Relaxed structures from a DFT study of interstitial H at the Si core of the basal 90° Shockley partial in SiC (P63mc)

They can include metastable forms and reference structures, such as a clean host or a free molecule. Learned potentials proposed many of the starting structures, and made any amorphous part.

The defect in the dipole's cell (C448HSi448, charge +1), relaxed in r2SCAN:
897
Lattice="19.5527 -20.1928 -1.5565 17.7566 20.1928 1.5522 0 0 12.3107" pbc="T T T"
Si 8.975 -2.387 -0.185
C 8.89 -5.506 -0.064
C 17.584 -17.965 -0.015
Si 19.376 -17.342 -0.01
C 19.458 -15.449 -0.011
Si 15.945 -14.793 -0.012
Si 21.247 -14.824 -0.012
C 15.972 -12.904 -0.012
C 21.285 -12.921 -0.014
Si 14.209 -12.274 -0.013
Si 19.515 -12.288 -0.012
Si 24.855 -12.311 -0.02
C 14.205 -10.402 -0.014
C 19.522 -10.395 -0.012
C 24.867 -10.397 -0.014
Si 12.43 -9.791 -0.015
Si 17.744 -9.766 -0.011
Si 23.085 -9.757 -0.012
Si 28.434 -9.762 -0.016
C 12.412 -7.918 -0.02
C 17.721 -7.873 -0.01
C 23.077 -7.844 -0.009
C 28.444 -7.831 -0.009
Si 8.884 -7.354 -0.036
Si 14.171 -7.283 -0.013
Si 19.49 -7.242 -0.009
Si 24.859 -7.201 -0.008
Si 30.237 -7.209 -0.018
C 14.13 -5.407 -0.009
C 19.436 -5.351 -0.007
C 24.83 -5.284 -0.002
C 30.263 -5.289 -0.022
Si 10.645 -4.888 -0.02
Si 5.41 -4.813 -0.022
Si 15.873 -4.749 -0.006
Si 21.199 -4.709 -0.008
Si 32.086 -4.692 -0.013
Si 26.62 -4.624 0.03
C 10.653 -3.057 -0.009
C 5.492 -2.927 -0.02
C 15.773 -2.858 0.002
C 21.083 -2.811 -0.009
C 32.168 -2.784 -0.018
Si 13.986 -2.255 0.003
Si 3.793 -2.239 0.01
Si 19.26 -2.2 -0.004
Si 24.642 -2.126 0.017
Si 30.385 -2.112 -0.031
C 13.783 -0.367 0.027
C 19.05 -0.313 -0.002
C 36.016 -0.304 -0.008
C 26.567 -2.68 0.087
C 4.057 -0.346 0.07
Si 5.935 0.243 0.122
Si 11.989 0.228 0.071
Si 27.432 0.542 0.217
Si 9.405 0.204 1.201
H 26.252 0.17 1.2
C 8.073 -3.029 1.362
C 8.968 2.095 1.412
C 20.235 -17.98 1.532
C 22.122 -15.466 1.528
C 16.81 -15.432 1.526
Si 23.922 -14.851 1.521
Si 18.589 -14.808 1.526
C 13.327 -12.884 1.526
C 18.625 -12.912 1.526
C 23.955 -12.939 1.521
Si 16.859 -12.281 1.526
Si 22.181 -12.296 1.525
C 11.549 -10.413 1.524
C 16.861 -10.398 1.526
C 22.192 -10.394 1.527
C 27.541 -10.408 1.522
Si 9.773 -9.808 1.522
Si 15.086 -9.776 1.526
Si 20.41 -9.763 1.528
Si 25.762 -9.756 1.525
C 9.765 -7.945 1.51
C 15.063 -7.894 1.525
C 20.392 -7.862 1.53
C 25.763 -7.831 1.53
Si 11.53 -7.326 1.525
Si 16.824 -7.257 1.529
Si 22.167 -7.228 1.53
Si 27.551 -7.191 1.534
C 6.258 -5.458 1.515
C 11.509 -5.465 1.528
C 16.772 -5.372 1.532
C 22.118 -5.33 1.533
C 27.559 -5.266 1.546
Si 8.03 -4.878 1.456
Si 13.241 -4.788 1.529
Si 18.525 -4.727 1.533
Si 23.89 -4.681 1.535
Si 29.39 -4.661 1.532
C 2.891 -2.872 1.54
C 13.167 -2.897 1.542
C 18.411 -2.833 1.536
C 23.772 -2.781 1.538
C 29.462 -2.761 1.532
Si 6.374 -2.359 1.525
Si 11.395 -2.312 1.526
Si 16.606 -2.217 1.542
Si 21.929 -2.179 1.536
Si 33.125 -2.175 1.526
C 1.348 -0.318 1.55
C 21.682 -0.292 1.533
C 33.367 -0.281 1.498
Si 19.877 0.329 1.541
Si 35.171 0.337 1.522
Si 29.978 0.397 1.532
Si 24.84 0.547 1.479
C 3.356 2.194 1.55
C 19.72 2.22 1.542
C 24.913 2.367 1.549
Si 5.185 2.796 1.543
Si 10.752 2.757 1.515
Si 16.15 2.822 1.546
Si 21.459 2.869 1.541
Si 31.873 2.899 1.543
C 5.25 4.697 1.535
C 10.688 4.66 1.53
C 16.067 4.712 1.542
C 21.394 4.749 1.545
C 31.925 4.781 1.541
Si 7.058 5.308 1.508
Si 12.469 5.316 1.539
Si 17.835 5.356 1.542
Si 23.142 5.406 1.55
Si 28.427 5.455 1.547
C 7.079 7.23 1.526
C 12.444 7.227 1.54
C 17.798 7.25 1.542
C 23.118 7.28 1.545
C 28.424 7.316 1.54
Si 10.655 7.853 1.537
Si 16.012 7.87 1.542
Si 21.34 7.888 1.543
Si 26.651 7.915 1.545
C 10.659 9.773 1.541
C 16.008 9.764 1.543
C 21.33 9.764 1.541
C 26.644 9.773 1.537
Si 14.23 10.401 1.543
Si 19.558 10.396 1.542
Si 24.868 10.382 1.539
C 24.867 12.248 1.534
C 14.253 12.308 1.546
C 19.573 12.286 1.543
Si 16.043 12.928 1.545
Si 21.349 12.898 1.541
C 16.098 14.823 1.548
C 21.391 14.779 1.542
Si 17.895 15.449 1.548
Si 27.674 -2.105 1.599
C 11.155 -0.422 1.592
C 16.389 -0.332 1.559
Si 3.156 0.302 1.567
Si 14.566 0.284 1.583
C 14.38 2.178 1.55
C 30.094 2.29 1.556
Si 26.671 2.973 1.609
C 26.664 4.825 1.565
C 18.008 17.345 1.554
Si 16.262 17.993 1.55
C 28.202 -0.233 1.705
C 6.747 -0.524 1.757
C 8.278 -0.528 2.471
Si 8.809 -2.358 2.905
Si 8.883 -7.341 3.044
C 8.879 -5.481 3.019
Si 10.618 -4.832 3.049
C 24.346 -0.251 3.046
C 30.838 -0.252 3.022
Si 7.943 2.719 2.971
C 7.955 4.642 3.025
C 17.58 -17.965 3.065
Si 19.373 -17.341 3.068
C 19.455 -15.448 3.066
Si 15.954 -14.781 3.065
Si 21.245 -14.822 3.065
C 15.978 -12.898 3.066
C 21.284 -12.92 3.064
Si 14.211 -12.276 3.067
Si 19.513 -12.288 3.065
Si 24.857 -12.312 3.058
C 14.207 -10.405 3.065
C 19.521 -10.396 3.066
C 24.868 -10.398 3.063
Si 12.433 -9.795 3.063
Si 17.743 -9.767 3.066
Si 23.086 -9.757 3.066
Si 28.434 -9.761 3.064
C 12.418 -7.928 3.058
C 17.72 -7.875 3.067
C 23.077 -7.844 3.068
C 28.443 -7.83 3.073
Si 14.173 -7.284 3.062
Si 19.488 -7.243 3.069
Si 24.859 -7.202 3.069
Si 30.237 -7.209 3.075
C 14.133 -5.408 3.064
C 19.434 -5.353 3.072
C 24.832 -5.286 3.071
C 30.265 -5.289 3.084
Si 5.411 -4.819 3.064
Si 15.873 -4.747 3.071
Si 21.197 -4.711 3.072
Si 32.093 -4.7 3.074
Si 26.623 -4.623 3.074
C 5.498 -2.942 3.072
C 10.576 -2.938 3.056
C 15.769 -2.854 3.079
C 21.077 -2.816 3.074
C 32.188 -2.804 3.077
C 26.571 -2.678 3.072
Si 3.788 -2.249 3.079
Si 13.977 -2.248 3.086
Si 19.257 -2.2 3.077
Si 24.67 -2.136 3.053
Si 30.423 -2.118 3.072
C 3.975 -0.351 3.109
C 13.697 -0.367 3.14
C 19.04 -0.315 3.076
C 36.006 -0.303 3.074
Si 5.768 0.24 3.145
Si 0.51 0.321 3.092
Si 17.239 0.311 3.087
Si 22.495 0.359 3.078
Si 32.582 0.361 3.054
C 6.07 2.131 3.066
C 11.662 2.119 3.086
C 17.067 2.204 3.083
C 22.348 2.247 3.084
C 32.717 2.255 3.075
C 27.534 2.371 3.144
Si 2.492 2.83 3.092
Si 13.451 2.782 3.09
Si 18.818 2.845 3.081
Si 24.063 2.934 3.112
Si 34.494 2.872 3.076
Si 29.287 3.001 3.092
C 13.377 4.681 3.08
C 18.739 4.73 3.081
C 24.03 4.796 3.097
C 29.302 4.848 3.08
Si 9.759 5.279 3.064
Si 15.155 5.335 3.082
Si 20.496 5.375 3.083
Si 25.783 5.439 3.103
Si 31.075 5.438 3.08
C 9.759 7.209 3.074
C 15.122 7.239 3.081
C 20.463 7.262 3.082
C 25.771 7.303 3.086
Si 7.979 7.862 3.069
Si 13.333 7.86 3.081
Si 18.682 7.879 3.081
Si 23.994 7.903 3.084
Si 29.312 7.918 3.08
C 13.333 9.767 3.082
C 18.673 9.764 3.081
C 23.985 9.767 3.078
Si 11.554 10.418 3.081
Si 16.899 10.399 3.082
Si 22.212 10.39 3.08
C 11.57 12.343 3.084
C 16.92 12.297 3.083
C 22.218 12.269 3.079
Si 13.369 12.949 3.083
Si 18.701 12.917 3.083
Si 23.991 12.867 3.072
C 18.756 14.807 3.086
C 13.415 14.851 3.084
Si 20.542 15.426 3.084
Si 15.227 15.466 3.086
C 15.332 17.365 3.087
Si 18.915 17.978 3.094
Si 11.818 0.219 3.187
Si 27.889 0.564 3.433
Si 8.34 0.213 4.293
C 8.059 -3.008 4.495
Si 29.981 0.537 4.471
C 8.797 2.081 4.502
C 20.234 -17.979 4.606
C 22.121 -15.464 4.603
C 16.807 -15.435 4.604
Si 18.588 -14.809 4.606
Si 23.922 -14.849 4.596
C 13.324 -12.89 4.605
C 18.625 -12.913 4.605
C 23.955 -12.938 4.596
Si 16.859 -12.281 4.605
Si 22.18 -12.296 4.602
C 11.55 -10.412 4.601
C 16.861 -10.398 4.606
C 22.192 -10.394 4.604
C 27.54 -10.409 4.599
Si 9.774 -9.809 4.596
Si 15.085 -9.775 4.604
Si 20.41 -9.762 4.605
Si 25.762 -9.755 4.603
C 9.766 -7.947 4.582
C 15.062 -7.892 4.603
C 20.393 -7.86 4.607
C 25.762 -7.829 4.608
Si 11.528 -7.324 4.588
Si 16.823 -7.257 4.606
Si 22.169 -7.225 4.608
Si 27.545 -7.18 4.612
C 6.259 -5.464 4.596
C 11.508 -5.46 4.581
C 16.771 -5.372 4.609
C 22.124 -5.326 4.61
C 27.535 -5.241 4.624
Si 8.022 -4.869 4.555
Si 13.248 -4.799 4.603
Si 18.524 -4.728 4.611
Si 23.901 -4.675 4.611
Si 29.342 -4.608 4.608
C 2.894 -2.866 4.62
C 13.181 -2.919 4.613
C 18.409 -2.834 4.615
C 23.805 -2.77 4.607
C 29.338 -2.629 4.603
Si 11.415 -2.365 4.626
Si 6.378 -2.3 4.608
Si 16.608 -2.218 4.618
Si 21.941 -2.179 4.61
Si 33.135 -2.176 4.609
C 1.363 -0.318 4.64
C 16.402 -0.332 4.626
C 21.669 -0.298 4.6
C 33.37 -0.283 4.608
Si 14.591 0.286 4.641
Si 19.872 0.328 4.611
Si 35.169 0.337 4.617
Si 25.107 0.39 4.616
C 3.37 2.188 4.634
C 14.396 2.18 4.623
C 19.715 2.22 4.619
C 24.958 2.284 4.632
C 30.144 2.387 4.618
Si 10.682 2.684 4.598
Si 5.205 2.782 4.627
Si 16.157 2.825 4.622
Si 21.453 2.869 4.623
Si 31.898 2.937 4.616
C 10.655 4.62 4.61
C 5.258 4.687 4.615
C 16.071 4.714 4.62
C 21.391 4.751 4.621
C 26.664 4.829 4.644
C 31.943 4.807 4.616
Si 7.065 5.294 4.587
Si 12.452 5.296 4.616
Si 17.837 5.357 4.62
Si 23.137 5.417 4.627
Si 28.428 5.447 4.629
C 7.082 7.223 4.604
C 12.436 7.216 4.617
C 17.799 7.251 4.62
C 23.115 7.288 4.622
C 28.427 7.313 4.621
Si 10.653 7.854 4.614
Si 16.013 7.87 4.62
Si 21.338 7.891 4.621
Si 26.652 7.913 4.623
C 10.659 9.773 4.618
C 16.008 9.765 4.62
C 21.328 9.766 4.619
C 26.644 9.771 4.614
Si 14.231 10.404 4.62
Si 19.557 10.396 4.62
Si 24.869 10.384 4.616
C 14.253 12.311 4.622
C 19.572 12.285 4.621
C 24.868 12.253 4.611
Si 16.043 12.929 4.622
Si 21.348 12.897 4.619
C 16.098 14.824 4.624
C 21.39 14.777 4.62
Si 17.895 15.45 4.625
C 18.007 17.348 4.631
Si 16.258 17.994 4.629
Si 27.382 -2.066 4.671
C 6.595 -0.404 4.687
Si 3.184 0.297 4.666
Si 26.671 2.972 4.673
C 11.024 -0.535 4.836
C 26.888 -0.232 4.78
C 9.483 -0.556 5.512
Si 8.975 -2.387 5.97
C 17.583 -17.965 6.14
Si 19.376 -17.342 6.145
C 19.458 -15.449 6.144
Si 15.943 -14.794 6.142
Si 21.247 -14.824 6.143
C 15.972 -12.905 6.143
C 21.285 -12.921 6.142
Si 14.208 -12.274 6.142
Si 19.514 -12.288 6.143
Si 24.855 -12.311 6.135
C 14.205 -10.402 6.142
C 19.522 -10.396 6.144
C 24.867 -10.398 6.141
Si 12.43 -9.79 6.14
Si 17.743 -9.766 6.144
Si 23.085 -9.757 6.143
Si 28.434 -9.762 6.139
C 12.412 -7.918 6.135
C 17.721 -7.873 6.145
C 23.077 -7.845 6.146
C 28.443 -7.83 6.146
Si 8.884 -7.354 6.119
Si 14.171 -7.283 6.143
Si 19.489 -7.243 6.146
Si 24.858 -7.201 6.148
Si 30.237 -7.208 6.138
C 8.89 -5.506 6.091
C 14.13 -5.407 6.146
C 19.435 -5.352 6.149
C 30.262 -5.288 6.133
Si 10.645 -4.888 6.136
Si 5.41 -4.813 6.133
Si 15.873 -4.749 6.149
Si 21.199 -4.71 6.149
Si 32.085 -4.691 6.143
C 10.653 -3.057 6.146
C 5.492 -2.927 6.136
C 21.082 -2.814 6.15
C 32.166 -2.784 6.137
Si 30.38 -2.111 6.125
C 24.227 -0.263 6.114
C 36.016 -0.304 6.149
C 30.647 -0.218 6.076
Si 22.481 0.351 6.139
Si 32.506 0.371 6.122
C 11.688 2.121 6.141
Si 7.954 2.722 6.09
C 7.959 4.645 6.125
Si 9.76 5.282 6.144
Si 7.979 7.862 6.146
C 24.83 -5.286 6.154
Si 26.619 -4.621 6.185
C 15.772 -2.858 6.157
C 26.564 -2.682 6.244
Si 13.986 -2.255 6.159
Si 3.793 -2.239 6.165
Si 19.26 -2.2 6.154
Si 24.64 -2.119 6.172
C 13.783 -0.367 6.183
C 4.057 -0.346 6.226
C 19.046 -0.314 6.16
Si 11.989 0.228 6.226
Si 0.505 0.322 6.167
Si 17.232 0.311 6.17
C 6.101 2.14 6.183
C 17.065 2.203 6.164
C 22.344 2.245 6.153
C 32.702 2.256 6.153
C 27.517 2.351 6.222
Si 2.489 2.834 6.166
Si 13.463 2.794 6.153
Si 18.819 2.842 6.161
Si 24.062 2.935 6.156
Si 29.273 2.948 6.172
Si 34.488 2.868 6.156
C 13.381 4.688 6.155
C 18.739 4.729 6.16
C 24.028 4.801 6.157
C 29.295 4.818 6.165
Si 15.158 5.339 6.157
Si 20.497 5.374 6.161
Si 25.782 5.443 6.177
Si 31.067 5.426 6.157
C 9.76 7.211 6.152
C 15.124 7.24 6.158
C 20.463 7.261 6.16
C 25.77 7.307 6.164
Si 13.334 7.859 6.155
Si 18.682 7.879 6.16
Si 23.994 7.903 6.161
Si 29.312 7.92 6.157
C 13.335 9.765 6.157
C 18.673 9.764 6.159
C 23.984 9.768 6.156
Si 11.557 10.413 6.158
Si 16.899 10.399 6.16
Si 22.211 10.39 6.157
C 11.576 12.332 6.162
C 16.92 12.297 6.161
C 22.218 12.268 6.157
Si 13.372 12.946 6.163
Si 18.701 12.918 6.161
Si 23.992 12.865 6.152
C 13.42 14.847 6.167
C 18.756 14.808 6.163
Si 20.542 15.429 6.162
Si 15.229 15.464 6.165
C 15.339 17.363 6.168
Si 18.917 17.979 6.174
Si 5.935 0.243 6.277
Si 27.17 0.537 6.516
Si 9.405 0.203 7.356
C 8.073 -3.029 7.517
Si 8.03 -4.878 7.612
Si 25.079 0.534 7.563
C 8.968 2.095 7.568
C 20.235 -17.98 7.687
C 22.122 -15.466 7.683
C 16.809 -15.432 7.681
Si 23.922 -14.851 7.676
Si 18.589 -14.808 7.681
C 13.327 -12.883 7.682
C 18.625 -12.912 7.681
C 23.955 -12.939 7.676
Si 16.859 -12.281 7.681
Si 22.181 -12.296 7.68
C 11.55 -10.412 7.68
C 16.861 -10.398 7.681
C 22.192 -10.394 7.682
C 27.541 -10.408 7.677
Si 9.773 -9.808 7.677
Si 15.085 -9.776 7.681
Si 20.41 -9.763 7.683
Si 25.762 -9.756 7.68
C 9.765 -7.945 7.665
C 15.063 -7.894 7.68
C 20.392 -7.862 7.685
C 25.763 -7.831 7.685
Si 11.53 -7.326 7.68
Si 16.824 -7.258 7.684
Si 22.167 -7.228 7.685
Si 27.55 -7.19 7.689
C 6.258 -5.458 7.67
C 11.509 -5.465 7.684
C 16.772 -5.372 7.687
C 22.119 -5.331 7.688
C 27.558 -5.267 7.7
Si 13.241 -4.788 7.684
Si 18.525 -4.728 7.688
Si 23.891 -4.679 7.691
Si 29.387 -4.659 7.686
C 2.891 -2.872 7.696
C 13.167 -2.897 7.697
C 18.41 -2.835 7.692
C 23.775 -2.781 7.696
C 29.456 -2.76 7.686
Si 6.374 -2.359 7.68
Si 11.395 -2.312 7.681
Si 16.606 -2.218 7.698
Si 21.935 -2.178 7.692
Si 33.122 -2.175 7.68
C 11.155 -0.422 7.747
C 1.349 -0.318 7.705
C 16.387 -0.332 7.716
C 21.69 -0.294 7.692
C 33.364 -0.282 7.654
Si 3.156 0.302 7.722
Si 14.565 0.284 7.739
Si 19.886 0.328 7.699
Si 35.169 0.336 7.678
Si 29.935 0.395 7.672
C 3.356 2.194 7.705
C 14.38 2.177 7.706
C 19.723 2.22 7.699
C 30.087 2.288 7.71
C 24.913 2.385 7.706
Si 5.185 2.796 7.699
Si 10.752 2.757 7.67
Si 16.149 2.822 7.702
Si 21.464 2.867 7.696
Si 31.865 2.895 7.696
Si 26.664 2.994 7.748
C 5.251 4.697 7.69
C 10.688 4.66 7.686
C 16.066 4.712 7.698
C 21.395 4.749 7.7
C 26.666 4.846 7.724
C 31.923 4.779 7.696
Si 7.058 5.308 7.663
Si 12.469 5.316 7.694
Si 17.835 5.356 7.698
Si 23.144 5.406 7.704
Si 28.428 5.46 7.699
C 7.079 7.23 7.681
C 12.444 7.227 7.695
C 17.798 7.25 7.698
C 23.119 7.282 7.701
C 28.427 7.321 7.696
Si 10.655 7.854 7.692
Si 16.012 7.87 7.698
Si 21.341 7.888 7.699
Si 26.652 7.916 7.7
C 10.659 9.773 7.696
C 16.008 9.764 7.698
C 21.33 9.764 7.697
C 26.644 9.775 7.692
Si 14.23 10.401 7.698
Si 19.558 10.396 7.698
Si 24.868 10.383 7.694
C 24.867 12.249 7.689
C 14.253 12.308 7.701
C 19.573 12.286 7.699
Si 16.043 12.928 7.701
Si 21.349 12.898 7.696
C 16.098 14.823 7.703
C 21.391 14.779 7.697
Si 17.895 15.449 7.704
C 18.008 17.345 7.71
Si 16.262 17.993 7.706
Si 27.664 -2.099 7.757
C 6.747 -0.524 7.913
C 28.161 -0.241 7.882
C 8.278 -0.528 8.626
Si 8.809 -2.358 9.06
Si 7.943 2.719 9.126
C 17.579 -17.964 9.219
Si 19.373 -17.341 9.223
C 19.455 -15.448 9.221
Si 15.955 -14.78 9.22
Si 21.245 -14.822 9.22
C 15.979 -12.897 9.221
C 21.284 -12.92 9.219
Si 14.211 -12.276 9.222
Si 19.513 -12.288 9.221
Si 24.857 -12.312 9.213
C 14.207 -10.405 9.221
C 19.521 -10.396 9.222
C 24.868 -10.399 9.219
Si 12.433 -9.795 9.218
Si 17.743 -9.767 9.222
Si 23.086 -9.758 9.221
Si 28.434 -9.761 9.219
C 12.418 -7.928 9.214
C 17.72 -7.875 9.223
C 23.077 -7.845 9.224
C 28.443 -7.83 9.229
Si 8.883 -7.341 9.2
Si 14.173 -7.284 9.218
Si 19.489 -7.243 9.224
Si 24.859 -7.202 9.224
Si 30.237 -7.208 9.23
C 8.879 -5.481 9.174
C 14.133 -5.408 9.219
C 19.434 -5.353 9.227
C 24.832 -5.289 9.226
C 30.265 -5.289 9.238
Si 5.411 -4.819 9.219
Si 10.618 -4.832 9.204
Si 15.872 -4.748 9.226
Si 21.197 -4.711 9.227
Si 32.092 -4.699 9.228
Si 26.622 -4.627 9.229
C 5.498 -2.942 9.227
C 10.575 -2.938 9.211
C 15.769 -2.855 9.234
C 21.078 -2.818 9.229
C 32.185 -2.802 9.232
C 26.573 -2.689 9.23
Si 3.788 -2.249 9.235
Si 13.977 -2.249 9.241
Si 19.258 -2.201 9.231
Si 24.682 -2.123 9.203
Si 30.418 -2.115 9.221
C 19.042 -0.317 9.23
C 36.006 -0.303 9.228
C 24.416 -0.236 9.168
C 30.823 -0.249 9.165
Si 0.51 0.321 9.247
Si 17.24 0.311 9.242
Si 22.549 0.361 9.206
Si 32.572 0.361 9.204
C 6.07 2.131 9.222
C 11.661 2.119 9.241
C 17.068 2.204 9.238
C 22.354 2.246 9.238
C 32.715 2.255 9.229
Si 2.492 2.83 9.247
Si 13.451 2.782 9.245
Si 18.82 2.844 9.234
Si 24.066 2.934 9.25
Si 34.492 2.872 9.229
Si 29.285 3.004 9.241
C 7.955 4.642 9.181
C 13.376 4.681 9.236
C 18.74 4.73 9.236
C 29.302 4.851 9.234
Si 9.759 5.279 9.22
Si 15.155 5.335 9.237
Si 20.497 5.375 9.237
Si 31.075 5.439 9.234
C 9.759 7.208 9.23
C 15.122 7.239 9.237
C 20.463 7.262 9.237
C 25.77 7.31 9.244
Si 7.979 7.862 9.224
Si 13.333 7.86 9.236
Si 18.682 7.879 9.236
Si 23.994 7.905 9.239
Si 29.313 7.92 9.235
C 13.333 9.767 9.238
C 18.673 9.765 9.236
C 23.984 9.768 9.234
Si 11.554 10.418 9.236
Si 16.899 10.399 9.237
Si 22.211 10.39 9.235
C 11.57 12.344 9.239
C 16.92 12.297 9.239
C 22.218 12.269 9.234
Si 13.369 12.95 9.238
Si 18.701 12.917 9.238
Si 23.991 12.868 9.228
C 18.756 14.807 9.241
C 13.414 14.851 9.239
Si 20.542 15.427 9.239
Si 15.226 15.466 9.241
C 15.331 17.365 9.243
Si 18.915 17.978 9.249
C 3.975 -0.35 9.264
C 13.697 -0.367 9.296
Si 5.768 0.24 9.301
Si 11.818 0.219 9.342
C 27.531 2.376 9.295
C 24.031 4.801 9.254
Si 25.782 5.448 9.256
Si 27.883 0.568 9.571
Si 8.34 0.213 10.448
Si 29.989 0.545 10.621
C 9.766 -7.947 10.738
Si 11.529 -7.323 10.744
C 11.508 -5.46 10.737
Si 8.022 -4.869 10.71
C 8.059 -3.008 10.651
C 21.688 -0.297 10.733
C 8.796 2.081 10.657
Si 7.065 5.294 10.743
C 20.234 -17.978 10.761
C 22.121 -15.464 10.758
C 16.808 -15.434 10.76
Si 18.589 -14.809 10.761
Si 23.922 -14.849 10.751
C 13.323 -12.89 10.761
C 18.625 -12.913 10.76
C 23.955 -12.938 10.752
Si 16.86 -12.28 10.761
Si 22.18 -12.296 10.757
C 11.55 -10.413 10.758
C 16.861 -10.397 10.761
C 22.192 -10.394 10.76
C 27.54 -10.409 10.755
Si 9.774 -9.809 10.752
Si 15.086 -9.774 10.759
Si 20.41 -9.762 10.761
Si 25.762 -9.755 10.758
C 15.062 -7.892 10.759
C 20.394 -7.86 10.763
C 25.762 -7.829 10.763
Si 16.824 -7.257 10.761
Si 22.17 -7.225 10.763
Si 27.546 -7.182 10.768
C 6.259 -5.464 10.752
C 16.771 -5.372 10.765
C 22.126 -5.324 10.765
C 27.536 -5.243 10.78
Si 13.247 -4.799 10.759
Si 18.524 -4.728 10.766
Si 23.903 -4.672 10.764
Si 29.343 -4.611 10.763
C 2.894 -2.866 10.775
C 13.181 -2.919 10.769
C 18.409 -2.835 10.77
C 23.811 -2.763 10.759
C 29.34 -2.63 10.759
Si 11.414 -2.365 10.781
Si 6.378 -2.3 10.763
Si 16.607 -2.218 10.773
Si 21.944 -2.178 10.759
Si 33.135 -2.176 10.762
Si 27.391 -2.088 10.819
C 6.595 -0.404 10.842
C 1.363 -0.318 10.795
C 16.402 -0.332 10.78
C 33.368 -0.282 10.758
Si 3.184 0.297 10.821
Si 14.591 0.286 10.796
Si 19.881 0.328 10.757
Si 35.168 0.338 10.77
Si 25.113 0.404 10.761
C 3.37 2.188 10.789
C 14.396 2.18 10.778
C 19.718 2.219 10.773
C 24.96 2.292 10.786
C 30.147 2.394 10.772
Si 10.682 2.684 10.754
Si 5.205 2.782 10.782
Si 16.157 2.825 10.776
Si 21.455 2.869 10.77
Si 31.903 2.94 10.769
Si 26.668 2.982 10.809
C 10.655 4.62 10.765
C 5.258 4.687 10.77
C 16.071 4.714 10.775
C 21.392 4.751 10.776
C 26.665 4.833 10.8
C 31.944 4.81 10.772
Si 12.451 5.296 10.771
Si 17.837 5.357 10.775
Si 23.137 5.418 10.779
Si 28.43 5.451 10.781
C 7.082 7.223 10.759
C 12.436 7.216 10.773
C 17.799 7.251 10.775
C 23.115 7.289 10.778
C 28.427 7.315 10.776
Si 10.653 7.854 10.769
Si 16.013 7.87 10.775
Si 21.338 7.891 10.776
Si 26.652 7.915 10.779
C 10.659 9.773 10.773
C 16.008 9.765 10.775
C 21.328 9.766 10.774
C 26.644 9.772 10.77
Si 14.231 10.404 10.775
Si 19.557 10.396 10.776
Si 24.869 10.384 10.771
C 14.253 12.311 10.777
C 19.572 12.285 10.777
C 24.868 12.253 10.766
Si 16.043 12.929 10.778
Si 21.348 12.897 10.774
C 16.098 14.824 10.779
C 21.39 14.777 10.776
Si 17.895 15.45 10.78
C 18.007 17.348 10.786
Si 16.258 17.994 10.783
C 26.898 -0.238 10.935
C 11.024 -0.535 10.991
C 9.483 -0.556 11.668
C 30.656 -0.216 12.231
Si 7.954 2.722 12.245
C 24.231 -0.253 12.266
Si 0.505 0.322 12.321
Si 17.233 0.311 12.322
Si 22.461 0.353 12.276
Si 32.516 0.374 12.275
C 6.101 2.14 12.338
C 11.688 2.121 12.297
C 17.065 2.203 12.318
C 22.343 2.247 12.308
C 32.705 2.258 12.307
Si 2.489 2.834 12.321
Si 13.463 2.794 12.308
Si 18.819 2.842 12.314
Si 24.059 2.942 12.299
Si 34.491 2.87 12.311
Si 29.295 2.961 12.328
C 7.959 4.645 12.28
C 13.381 4.688 12.311
C 18.739 4.728 12.314
C 24.027 4.801 12.314
C 29.295 4.821 12.321
Si 9.76 5.282 12.299
Si 15.158 5.339 12.312
Si 20.497 5.374 12.315
Si 25.782 5.441 12.332
Si 31.071 5.428 12.313
C 9.76 7.211 12.307
C 15.124 7.24 12.313
C 20.463 7.261 12.315
C 25.77 7.305 12.321
Si 7.979 7.862 12.301
Si 13.334 7.859 12.311
Si 18.682 7.879 12.315
Si 23.994 7.903 12.317
Si 29.312 7.92 12.313
C 13.335 9.765 12.313
C 18.673 9.764 12.315
C 23.985 9.767 12.311
Si 11.557 10.413 12.313
Si 16.899 10.399 12.315
Si 22.212 10.39 12.313
C 11.576 12.332 12.317
C 16.92 12.297 12.316
C 22.218 12.268 12.312
Si 13.372 12.947 12.318
Si 18.701 12.918 12.316
Si 23.992 12.865 12.307
C 13.42 14.848 12.321
C 18.756 14.808 12.318
Si 20.542 15.429 12.317
Si 15.229 15.465 12.32
C 15.338 17.363 12.323
Si 18.917 17.979 12.329
C 27.521 2.349 12.367
